Relaxed surfaces of NaSc2PS2 (P-3m1)

Miller indices refer to the conventional cell with roughly a = 3.8 Å, c = 9.6 Å. A slab's termination, or an adsorbate's site, needn't be the most stable one. Unless it was free, the lattice is the bulk crystal's, which may come from another functional.

A (01-12) slab (5 Na, 5 P, 10 S and 10 Sc atoms), relaxed in r2SCAN+rVV10:
30
Lattice="3.7499 0 0 0 11.5935 0 0 0 25.9196" pbc="T T F"
S 1.875 6.161 7.366
Na 0 4.002 7.46
P 1.875 9.742 7.581
S 1.875 1.756 7.662
Sc 0 7.822 7.72
Sc 0 11.564 7.786
Na 1.875 5.763 10.183
S 0 7.894 10.218
Sc 1.875 1.896 10.26
Sc 1.875 9.674 10.285
P 0 11.577 10.33
S 0 3.649 10.351
Sc 0 3.716 12.934
S 1.875 9.747 12.87
P 1.875 1.819 12.96
S 1.875 5.485 13.05
Na 0 7.616 12.96
Sc 0 11.516 12.986
P 0 3.655 15.59
Sc 1.875 5.559 15.634
S 0 11.583 15.569
Sc 1.875 1.743 15.66
S 0 7.338 15.702
Na 1.875 9.469 15.736
Sc 0 3.668 18.134
Sc 0 7.41 18.2
S 1.875 1.883 18.257
P 1.875 5.491 18.339
Na 0 11.23 18.46
S 1.875 9.071 18.554

A (0001) slab (4 Na, 4 P, 8 S and 8 Sc atoms), relaxed in r2SCAN+rVV10:
24
Lattice="3.7499 0 0 0 6.495 0 0 0 34.1066" pbc="T T F"
Na 0 0.011 7.829
S 0 2.181 9.288
S 1.875 5.393 9.268
Sc 1.875 1.107 10.691
Sc 0 4.303 10.688
P 0 6.488 12.249
P 1.875 3.253 12.252
Sc 0 2.159 13.815
Sc 1.875 5.417 13.809
S 1.875 1.084 15.222
S 0 4.326 15.221
Na 1.875 3.252 17.053
Na 0 6.49 17.054
S 0 2.163 18.885
S 1.875 5.416 18.885
Sc 1.875 1.088 20.291
Sc 0 4.326 20.298
P 1.875 3.255 21.858
P 0 6.49 21.854
Sc 0 2.141 23.416
Sc 1.875 5.44 23.418
S 1.875 1.066 24.819
S 0 4.349 24.839
Na 1.875 3.236 26.278

A (01-13) slab (10 Na, 10 P, 20 S and 20 Sc atoms), relaxed in r2SCAN+rVV10:
60
Lattice="7.4998 0 0 -1.875 13.6799 0 0 0 26.2988" pbc="T T F"
Na 0 2.936 7.482
S 1.877 1.114 7.989
S 5.622 1.115 7.99
Sc 1.875 13.122 8.467
Sc 5.624 13.11 8.484
P 0.003 11.291 8.629
P 3.746 11.29 8.628
S -0.001 7.754 9.074
S 3.75 7.772 9.087
Sc 1.873 9.472 9.143
Sc 5.626 9.471 9.14
Na 1.906 5.763 9.683
Na 5.593 5.762 9.684
S 0 3.619 10.171
S 3.75 3.604 10.215
Sc 1.894 1.853 10.471
Sc 5.606 1.853 10.471
P 1.875 13.669 10.955
P 5.624 13.675 10.958
Sc -0.003 11.793 11.292
Sc 3.753 11.792 11.292
S 1.873 10.04 11.579
S 5.626 10.037 11.577
Na 0.001 7.949 11.918
Na 3.749 7.954 11.925
S 1.872 5.917 12.5
S 5.628 5.918 12.501
Sc 0 4.163 12.73
Sc 3.75 4.154 12.728
P 1.875 2.313 13.149
P 5.625 2.313 13.149
Sc 0 0.471 13.571
Sc 3.75 0.463 13.568
S 0.003 12.388 13.799
S 3.747 12.388 13.798
Na 1.874 10.356 14.381
Na 5.626 10.351 14.373
S 0.002 8.266 14.72
S 3.749 8.268 14.722
Sc 1.878 6.513 15.007
Sc 5.622 6.513 15.007
P 0 4.637 15.344
P 3.751 4.631 15.341
Sc 1.856 2.773 15.827
Sc 5.644 2.773 15.827
S 0 1.022 16.084
S 3.75 1.006 16.128
Na -0.031 12.543 16.615
Na 3.782 12.543 16.615
Sc 0.002 8.834 17.155
Sc 3.749 8.834 17.159
S 5.625 10.533 17.212
S 1.876 10.552 17.225
P 1.872 7.015 17.67
P 5.629 7.016 17.671
Sc 0 5.184 17.832
Sc 3.751 5.196 17.815
S 1.873 3.511 18.309
S 5.628 3.511 18.309
Na 3.75 1.689 18.817

A (01-11) slab (10 Na, 10 P, 20 S and 20 Sc atoms), relaxed in r2SCAN+rVV10:
60
Lattice="7.4998 0 0 -1.875 10.1376 0 0 0 30.2819" pbc="T T F"
Na 0.001 4.923 7.463
S 1.865 6.81 7.81
S 5.635 6.812 7.805
Sc 3.751 8.225 8.588
Sc -0.001 8.261 8.605
P 7.495 0.003 8.993
P 1.88 10.133 8.986
Sc 1.889 1.652 9.673
Sc 5.611 1.654 9.675
S 0.001 3.44 9.94
S 3.749 3.4 10.038
Na 1.92 5.535 10.352
Na 5.579 5.535 10.35
S 0 7.619 11.033
S 3.75 7.623 11.028
Sc 1.873 9.308 11.562
Sc 5.627 9.313 11.559
P 1.87 1.008 12.126
P 5.63 1.007 12.127
Sc 0 2.872 12.567
Sc 3.75 2.861 12.564
S 1.873 4.537 13.109
S 5.627 4.537 13.108
Na -0.001 6.613 13.605
Na 3.751 6.614 13.604
S 1.875 8.709 14.072
S 5.625 8.706 14.077
Sc 1.874 0.244 14.662
Sc 5.626 0.244 14.662
P 0 2.084 15.129
P 3.75 2.077 15.152
Sc 1.876 3.917 15.62
Sc 5.624 3.917 15.62
S 0 5.59 16.21
S 3.75 5.593 16.205
Na 1.876 7.686 16.677
Na 5.624 7.685 16.678
S 0.002 9.762 17.173
S 3.748 9.762 17.174
Sc 0 1.3 17.718
Sc 3.75 1.29 17.715
P 1.88 3.153 18.155
P 5.62 3.154 18.155
Sc 0.002 4.991 18.72
Sc 3.748 4.986 18.723
S 1.875 6.68 19.249
S 5.625 6.676 19.254
Na -0.045 8.764 19.93
Na 3.795 8.764 19.932
S 0.001 0.762 20.244
S 3.749 0.721 20.342
Sc 1.86 2.509 20.609
Sc 5.639 2.507 20.607
P -0.006 4.166 21.296
P 3.755 4.159 21.289
Sc 1.876 6.038 21.677
Sc 5.624 6.074 21.693
S 0.01 7.488 22.472
S 3.74 7.487 22.477
Na 1.874 9.376 22.819
